Relaxed structures: amorphous Al83Sc17 oxide

A learned potential made each cell by melting and quenching, and DFT then relaxed it at 0 K.

A cell of the glass, with its volume free (Al33O60Sc7), relaxed in r2SCAN+rVV10:
100
Lattice="10.3352 0 0 0 10.3352 0 0 0 10.3352" pbc="T T T"
Al 5.019 0.269 0.013
O 9.187 4.719 0.291
O 0.431 9.702 0.368
O 3.349 7.536 0.515
Al 2.172 8.957 0.474
O 6.685 9.938 0.5
Al 0.414 5.394 0.643
Sc 7.502 5.9 0.8
Al 9.781 8.313 0.823
O 3.403 10.307 0.824
O 5.275 1.952 0.916
Al 6.752 2.918 0.873
O 0.667 7.092 0.867
Al 0.162 0.97 0.984
O 6.247 7.413 1.252
O 6.183 4.554 1.376
O 8.837 0.993 1.592
O 2.77 3.078 1.596
Al 4.578 7.213 1.713
Al 7.682 10.058 1.916
Al 4.335 2.613 2.329
O 0.836 4.972 2.327
O 8.914 8.785 2.288
O 1.886 8.92 2.311
O 0.569 1.86 2.444
O 7.557 2.88 2.498
O 3.684 5.914 2.531
Al 3.276 9.987 2.7
Sc 1.949 7.001 2.811
O 4.482 8.625 2.838
Al 1.436 3.349 2.893
Al 9.127 2.19 3.007
O 8.157 5.559 3.035
Al 6.727 4.366 3.134
O 4.214 1.117 3.203
O 6.884 10.108 3.461
O 5.041 3.744 3.592
Al 9.832 5.337 3.638
O 0.154 7.004 3.769
O 9.971 3.56 3.91
Al 9.347 8.315 3.951
O 5.864 6.304 4.076
Al 4.175 5.579 4.225
Sc 5.961 8.4 4.153
O 2.376 3.535 4.311
O 2.493 0.066 4.394
O 8.607 1.655 4.647
O 3.055 6.989 4.707
O 7.884 7.773 4.716
Al 7.149 0.766 4.883
Al 4.092 0.872 4.977
O 7.144 4.146 5.007
Al 7.491 6.042 5.031
O 9.838 9.528 5.123
O 5.735 1.697 5.262
Al 1.091 10.25 5.418
Al 5.504 3.461 5.524
O 9.366 5.395 5.457
O 4.668 9.506 5.506
Sc 8.962 3.306 5.739
O 4.398 4.861 5.835
Al 2.067 2.982 5.907
Al 3.335 8.232 5.888
O 0.929 1.57 6.142
O 3.535 2.014 6.325
O 7.306 10.065 6.262
O 1.82 8.961 6.415
O 6.959 6.32 6.69
Al 8.734 9.166 6.798
O 1.305 4.233 6.936
Al 10.286 5.809 6.944
O 9.527 7.558 7.171
O 4.325 7.786 7.282
O 5.693 3.456 7.377
Sc 5.659 9.463 7.497
Sc 5.366 5.499 7.621
O 9.261 2.738 7.715
O 1.327 6.544 7.786
Al 0.901 8.337 7.816
O 10.074 9.881 7.817
Al 4.458 2.322 7.891
Sc 0.284 1.406 8.069
O 9.027 5.297 8.105
Al 7.978 6.814 8.099
O 7.395 8.588 8.188
Al 2.241 5.035 8.31
O 4.985 0.81 8.59
O 3.15 3.105 8.766
O 3.735 5.834 8.755
Al 3.69 7.634 9.041
O 2.174 8.688 9.023
Al 8.746 3.846 9.068
O 6.653 6.278 9.238
O 5.077 8.786 9.426
O 7.497 2.893 9.703
O 1.482 4.609 9.877
O 0.855 1.931 9.995
Al 6.731 8.264 9.986
Al 2.239 3.047 10.249
O 8.496 7.649 10.212

A cell of the glass, with its volume free (Al33O60Sc7), relaxed in r2SCAN+rVV10:
100
Lattice="10.3313 0 0 0 10.3313 0 0 0 10.3313" pbc="T T T"
O 5.756 0.787 0.002
Al 4.616 9.699 0.092
Al 9.199 5.657 0.288
O 0.952 3.053 0.542
O 8.256 10.079 0.521
O 3.6 2.699 0.649
O 5.727 8.394 0.597
Al 2.163 1.577 0.728
Al 1.739 4.716 0.747
O 2.894 6.241 0.679
Al 9.939 9.593 0.825
O 8.321 2.35 0.91
Al 7.176 3.732 1.006
O 0.62 0.609 1.23
O 3.349 10.055 1.202
Al 7.136 0.982 1.278
O 0.296 5.778 1.265
O 7.944 5.229 1.517
O 6.014 2.645 1.793
O 9.795 8.419 2.114
Al 5.789 7.881 2.25
O 2.447 4.398 2.435
O 5.579 6.135 2.385
O 2.442 1.625 2.534
Sc 3.493 6.245 2.595
Sc 4.059 2.767 2.706
Al 0.227 6.887 2.683
O 7.09 0.105 2.837
O 7.372 7.797 2.905
Al 0.904 0.902 3.008
Al 3.363 10.175 2.997
Al 7.497 6.013 3.145
Al 8.432 9.206 3.218
O 1.822 7.15 3.341
O 4.522 8.603 3.34
O 9.62 0.316 3.538
O 4.651 0.981 3.462
O 0.389 2.556 3.738
O 9.276 6.227 3.756
Al 1.649 3.783 3.95
O 1.811 10.007 3.975
Al 6.243 0.985 4.2
O 7.641 2.314 4.233
Al 9.28 1.828 4.399
O 3.26 3.324 4.612
O 7.045 4.994 4.592
O 3.956 5.96 4.558
O 0.983 5.078 4.881
O 8.617 8.907 4.926
Al 5.002 8.547 5.094
Sc 2.334 6.861 5.357
Al 6.89 3.427 5.456
Al 9.922 6.035 5.465
Sc 0.14 9.644 5.513
O 6.01 9.989 5.477
O 5.727 2.123 5.637
Al 3.897 4.583 5.631
O 6.227 7.471 5.683
O 0.494 7.577 5.904
O 9.581 1.28 6.027
O 3.562 8.392 6.049
Al 6.689 5.886 6.167
O 8.409 6.517 6.416
Al 7.776 8.32 6.353
O 5.48 4.514 6.463
Al 5.66 0.826 6.816
O 2.799 5.312 6.784
O 8.091 3.61 6.858
O 10.292 5.294 7.238
O 1.44 9.899 7.212
O 4.003 0.504 7.33
Al 8.659 1.993 7.316
O 1.756 2.758 7.303
O 9.189 9.14 7.279
Al 1.485 4.439 7.564
Al 3.09 9.14 7.585
O 7.202 1.043 7.734
Al 3.089 1.899 7.965
Al 8.648 5.268 8.007
Sc 0.152 7.706 8.029
O 6.879 8.594 7.959
O 6.854 5.681 8.076
O 2.128 7.631 8.317
O 4.513 2.866 8.446
Al 5.461 4.482 8.358
Al 0.756 0.376 8.598
O 9.675 1.544 8.773
O 4.51 5.907 8.838
Sc 8.114 9.867 8.83
O 4.266 8.83 8.934
Sc 5.794 7.42 9.094
O 1.759 4.948 9.246
O 9.072 6.73 9.24
O 2.22 1.045 9.322
Al 2.872 6.338 9.252
O 9.061 4.222 9.539
O 0.037 9.32 9.485
O 6.234 3.822 9.865
Al 5.098 2.474 10.164
Al 9.716 2.69 10.208

A cell of the glass, with its volume free (Al33O60Sc7), relaxed in r2SCAN+rVV10:
100
Lattice="10.2778 0 0 0 10.2778 0 0 0 10.2778" pbc="T T T"
O 9.658 1.945 0.042
Al 5.617 0.648 0.084
O 7.642 8.603 0.057
O 4.934 7.266 0.221
O 1.142 6.499 0.329
Al 9.54 5.904 0.539
O 1.744 1.09 0.635
O 4.494 1.911 0.581
O 7.779 5.56 0.749
O 1.95 3.632 0.898
O 4.525 4.515 0.923
Al 0.436 2.726 1.165
O 7.434 2.964 1.32
O 6.604 0.371 1.448
O 1.953 8.734 1.408
Al 7.779 9.343 1.616
O 9.855 4.411 1.702
Sc 4.456 6.256 1.934
O 9.674 7.081 1.947
Al 1.894 0.116 2.127
Sc 3.75 3.026 2.114
Al 7.821 4.508 2.14
Al 1.177 7.26 2.207
O 9.345 9.689 2.291
Al 6.851 1.786 2.481
O 2.578 6.288 2.53
O 0.09 2.226 2.83
O 3.246 1.058 2.859
O 6.365 5.418 2.971
O 7.203 8.489 3.078
O 5.563 2.607 3.294
Al 10.167 3.887 3.422
Al 9.193 7.985 3.483
O 1.031 0.05 3.66
Al 9.595 0.727 3.696
O 7.765 0.949 3.664
O 3.972 4.446 3.693
O 8.469 4.107 3.832
Al 6.561 7.037 3.933
O 4.741 7.223 3.868
O 0.743 7.635 3.955
Al 5.641 4.155 4.097
Al 3.7 0.535 4.445
O 1.117 4.622 4.415
O 8.301 6.646 4.368
Sc 2.896 5.863 4.502
Al 7.091 9.821 4.605
O 5.276 10.098 4.708
O 9.053 9.286 4.811
Al 1.132 9.072 4.852
O 2.935 9.238 5.02
Al 8.266 5.172 5.345
O 9.632 1.441 5.413
O 6.406 8.023 5.516
Al 4.531 8.344 5.453
O 6.507 4.66 5.555
O 3.173 1.293 5.98
O 7.323 0.249 6.25
Al 1.113 4.424 6.201
O 3.562 6.973 6.179
O 9.585 4.323 6.279
O 2.924 4.543 6.366
O 0.858 9.587 6.505
Al 9.185 10.182 6.463
O 5.119 2.732 6.707
Al 9.591 2.53 6.792
Al 2.59 10.043 6.863
Sc 5.675 0.803 7.034
Al 3.139 2.824 6.957
O 8.096 6.09 6.972
Al 7.314 7.68 6.972
O 1.159 2.865 7.083
Al 6.342 3.907 7.18
O 0.959 5.996 7.194
O 4.332 9.38 7.173
Al 2.717 6.244 7.549
O 8.609 8.749 7.506
O 7.912 3.209 7.637
O 9.326 1.096 7.894
Al 9.603 5.601 7.9
O 6.046 7.684 8.195
O 2.283 0.443 8.454
O 3.514 2.669 8.724
O 5.817 4.659 8.71
O 2.813 7.77 8.697
Al 4.518 8.397 8.871
O 6.496 1.174 8.961
O 2.994 5.184 8.985
Sc 0.467 0.703 9.171
O 9.045 6.718 9.222
Al 8.932 8.446 9.188
O 10.212 4.598 9.336
Sc 7.959 2.464 9.493
Al 4.325 4.084 9.505
O 0.244 9.038 9.56
Sc 6.586 6.482 9.745
Al 3.212 1.199 9.766
O 4.326 9.916 9.807
Al 1.586 4.872 9.978
Al 1.672 8.114 10.002

A cell of the glass, with its volume free (Al34O60Sc6), relaxed in r2SCAN+rVV10:
100
Lattice="10.2417 0 0 0 10.2417 0 0 0 10.2417" pbc="T T T"
O 2.874 8.17 0.082
Al 0.677 1.586 0.184
O 3.841 4.835 0.233
O 6.633 5.316 0.323
Al 5.087 6.079 0.293
O 9.252 4.793 0.446
Sc 8.01 0.995 0.463
O 6.822 2.661 0.498
O 7.2 9.138 0.603
Al 10.147 6.416 0.705
O 1.993 0.362 0.816
Al 3.595 1.069 0.918
Sc 2.127 4.63 1.342
O 4.607 9.869 1.529
O 9.789 1.243 1.598
Al 3.695 8.349 1.593
Al 7.881 5.14 1.66
O 8.573 6.82 1.724
O 4.824 7.01 1.822
Al 6.302 9.557 2.008
O 3.857 2.34 2.106
O 6.997 0.863 2.237
O 0.97 6.303 2.154
Sc 5.99 2.521 2.519
O 10.196 8.806 2.64
O 1.308 3.355 2.744
O 6.178 4.573 2.687
Al 0.088 0.321 3.009
Al 8.592 7.99 2.999
O 2.701 8.62 2.976
O 3.314 5.231 3.099
Al 4.959 5.8 3.127
O 8.671 4.567 3.189
Al 1.24 7.666 3.187
O 6.909 8.591 3.344
Al 2.629 2.246 3.462
O 1.691 0.726 3.633
Al 10.157 3.851 3.709
O 9.064 0.16 4.312
O 4.061 1.126 4.348
O 7.092 2.552 4.273
Al 3.093 9.852 4.326
O 5.987 6.387 4.407
Al 2.462 5.071 4.622
O 9.108 7.672 4.708
Sc 6.986 4.565 4.77
O 1.516 7.065 4.808
O 9.904 2.607 4.89
Al 6.017 8.068 4.888
Al 8.436 1.711 4.976
O 2.737 3.254 4.962
O 0.692 4.854 5.015
O 4.327 8.53 5.005
Al 9.973 6.302 5.587
Al 8.776 9.204 5.601
Al 4.313 2.224 5.742
O 5.218 3.763 5.675
O 3.477 5.85 5.794
O 2.17 9.346 5.784
Al 2.948 7.605 5.885
O 8.363 5.519 5.986
O 7.017 9.055 6.014
Sc 1.177 3.072 6.463
O 8.144 1.156 6.606
O 5.404 1.304 6.876
O 3.017 1.587 6.939
Al 1.822 0.229 7.043
Al 4.589 4.871 6.954
O 0.504 1.342 7.102
O 5.85 6.075 7.113
O 9.64 9.288 7.135
Al 6.71 0.213 7.161
O 0.155 6.778 7.24
Al 7.495 5.888 7.509
O 2.932 4.214 7.718
O 2.964 7.362 7.668
O 0.312 4.184 7.832
Al 9.329 0.741 8.022
Al 4.202 0.782 8.108
Sc 1.674 5.747 8.175
Al 9.589 7.941 8.266
O 5.272 9.518 8.315
O 7.853 4.379 8.408
O 7.904 7.415 8.438
O 5.153 3.849 8.505
O 2.709 9.824 8.474
O 7.674 0.007 8.701
Al 3.888 8.321 8.778
Al 9.416 3.937 9.12
Al 6.721 8.593 9.238
Al 3.525 3.448 9.286
O 0.226 0.141 9.36
O 9.323 2.193 9.398
Al 6.558 3.881 9.503
O 5.282 7.463 9.513
O 4.148 1.698 9.609
O 0.152 7.915 9.845
Al 1.476 9.263 9.929
O 1.276 5.625 10.026
O 1.897 2.924 10.189

A cell of the glass, with its volume free (Al33O60Sc7), relaxed in r2SCAN+rVV10:
100
Lattice="10.3536 0 0 0 10.3536 0 0 0 10.3536" pbc="T T T"
O 7.05 3.028 0.011
Sc 3.548 1.42 0.257
O 9.646 2.081 0.403
O 0.783 9.938 0.581
O 9.09 8.276 0.71
O 5.786 8.587 0.81
Al 3.624 5.277 0.913
O 5.49 5.524 0.927
O 5.554 1.261 1.008
Al 7.996 1.889 0.998
Al 0.559 1.207 1.183
O 1.973 2.134 1.236
Al 2.647 8.404 1.213
Al 8.631 6.656 1.268
O 3.58 9.904 1.38
O 4.116 3.521 1.518
O 3.685 7.009 1.522
O 2.052 5 1.736
Al 5.478 7.091 1.822
Al 5.315 10.083 1.949
Al 10.189 9.105 1.987
O 1.256 8.059 2.272
O 7.268 6.846 2.356
O 9.493 5.767 2.534
O 7.721 2.425 2.611
O 10.29 0.483 2.667
Sc 5.598 2.891 2.666
Sc 2.524 3.313 2.797
O 6.829 9.859 2.943
Sc 1.104 6.152 2.994
O 9.118 8.636 3.345
O 4.9 0.85 3.537
O 5.381 7.756 3.483
Al 7.27 8.248 3.635
O 6.3 4.656 3.703
Al 7.935 5.533 3.715
O 2.277 1.504 3.897
Al 0.748 0.783 4.205
Al 8.462 2.514 4.174
O 1.492 4.48 4.249
O 4.22 3.169 4.251
Al 6.253 0.176 4.552
O 8.807 4.218 4.634
O 10.127 2.177 4.698
O 3.673 5.917 4.683
O 8.161 6.957 4.809
Al 3.759 1.502 4.879
Al 9.736 8.094 4.885
O 0.883 7.129 4.959
Al 4.672 7.398 5.036
O 7.439 1.457 5.103
Al 4.978 4.598 5.076
Al 0.117 3.866 5.161
O 0.619 9.717 5.214
O 6.557 8.971 5.343
O 3.593 8.674 5.679
Al 2.435 5.236 5.877
O 5.199 0.887 6.022
O 5.758 6.377 6.096
Al 1.954 8.075 6.059
O 6.254 3.729 6.17
O 2.858 1.223 6.443
Al 6.477 2.036 6.485
O 9.165 8.682 6.473
O 0.915 4.442 6.585
O 3.781 4.306 6.66
Sc 7.422 7.779 6.721
Al 10.348 9.909 6.96
O 2.416 6.633 7.054
Al 6.474 5.151 7.155
O 0.198 1.341 7.346
Sc 3.908 10.015 7.377
O 7.99 5.916 7.508
O 1.545 9.095 7.476
Al 1.883 1.721 7.771
O 7.213 1.757 8.011
Al 0.84 4.416 8.345
Al 3.947 4.007 8.433
O 4.395 8.043 8.405
O 9.507 3.743 8.504
O 2.129 3.252 8.59
O 5.708 4.786 8.647
Sc 9.1 1.823 8.746
Al 2.99 6.98 8.703
O 7.243 8.463 8.734
Al 9.04 5.455 8.814
O 9.823 9.812 8.76
O 5.22 0.057 8.938
O 2.409 0.526 9.009
O 0.33 5.949 8.993
O 4.579 2.499 9.14
Al 1.253 9.462 9.277
Al 5.624 8.765 9.42
Al 6.113 1.552 9.507
O 3.316 5.397 9.471
Al 8.446 9.275 9.735
O 2.167 8.059 9.865
O 7.748 0.503 10.214
Al 6.539 4.702 10.184
O 8.064 5.653 10.275

A cell of the glass, with its volume free (Al33O60Sc7), relaxed in r2SCAN+rVV10:
100
Lattice="10.2069 0 0 0 10.2069 0 0 0 10.2069" pbc="T T T"
Sc 3.229 7.794 0.048
Al 2.434 3.061 0.095
O 3.704 1.778 0.217
O 8.818 1.462 0.387
O 8.079 4.078 0.355
O 0.871 2.325 0.491
Sc 0.034 6.018 0.737
O 6.54 7.443 0.671
O 4.802 9.213 0.786
Al 6.748 3.015 0.865
O 5.577 4.335 0.901
O 1.519 7.326 0.983
Al 8.287 8.29 0.98
O 9.819 9.252 1.207
Al 0.063 0.853 1.256
O 2.512 4.221 1.477
Al 4.129 5.196 1.543
O 1.759 0.117 1.754
Sc 3.703 0.517 1.806
Al 1.089 8.698 1.968
O 4.138 7.075 2.053
Al 5.717 8.216 2.106
O 7.257 9.332 2.076
O 9.99 4.651 2.291
O 8.832 7.026 2.268
O 6.68 2.018 2.373
Al 7.689 0.641 2.835
O 9.393 1.062 2.843
Al 1.349 4.045 2.821
Al 8.543 5.384 3.044
O 3.861 1.936 3.148
O 4.376 4.75 3.306
O 4.585 9.295 3.427
O 7.01 4.683 3.48
O 6.397 7.356 3.539
O 1.904 8.283 3.497
O 1.152 2.52 3.63
Al 3.57 7.728 3.59
Sc 5.537 3.135 3.756
O 1.778 5.048 4.217
Sc 8.234 7.942 4.219
Al 0.184 1.105 4.277
Al 5.73 5.841 4.317
Al 2.648 1.937 4.398
O 7.328 10.073 4.488
O 9.105 6.07 4.572
O 1.811 0.44 4.773
O 4.051 6.668 4.847
O 9.823 9.436 4.779
Al 5.543 9.992 4.79
O 5.469 1.5 5.138
Al 1.303 8.896 5.092
Al 3.419 4.935 5.172
Al 0.439 5.608 5.221
O 5.241 4.41 5.521
O 9.399 1.603 5.647
O 3.004 3.123 5.619
O 1.053 7.181 5.651
O 6.607 6.396 5.827
O 5.079 9.01 6.211
Al 8.649 10.186 6.156
O 7.354 3.325 6.447
O 7.998 8.471 6.359
O 10.161 4.401 6.517
Al 6.202 1.978 6.654
Al 9.081 2.951 6.71
Al 6.353 7.861 6.688
O 2.248 8.991 6.683
Al 6.608 4.916 6.8
O 2.796 5.449 6.852
Al 2.023 7.077 7.133
O 7.378 0.778 7.277
Al 3.026 2.724 7.331
O 4.721 2.145 7.621
O 1.901 1.489 7.65
Al 3.812 9.069 7.651
O 9.851 9.78 7.662
O 8.11 5.506 7.912
Al 1.36 10.118 7.942
Al 9.861 5.307 8.046
O 0.499 6.87 8.102
O 3.589 7.347 8.135
O 5.552 5.011 8.217
Sc 8.855 8.045 8.235
O 9.096 2.446 8.379
Al 3.825 5.372 8.412
O 6.463 7.596 8.389
O 5.041 9.901 8.635
O 2.945 3.779 8.765
Al 8 1.025 9.04
O 2.456 9.381 9.108
Al 4.876 1.369 9.189
O 0.225 4.585 9.53
Al 6.097 8.815 9.643
O 7.787 9.453 9.574
O 6.468 1.84 9.723
Sc 6.87 5.703 9.679
Al 9.53 3.08 10.003
O 8.822 7.008 9.957
O 3.776 5.906 10.103
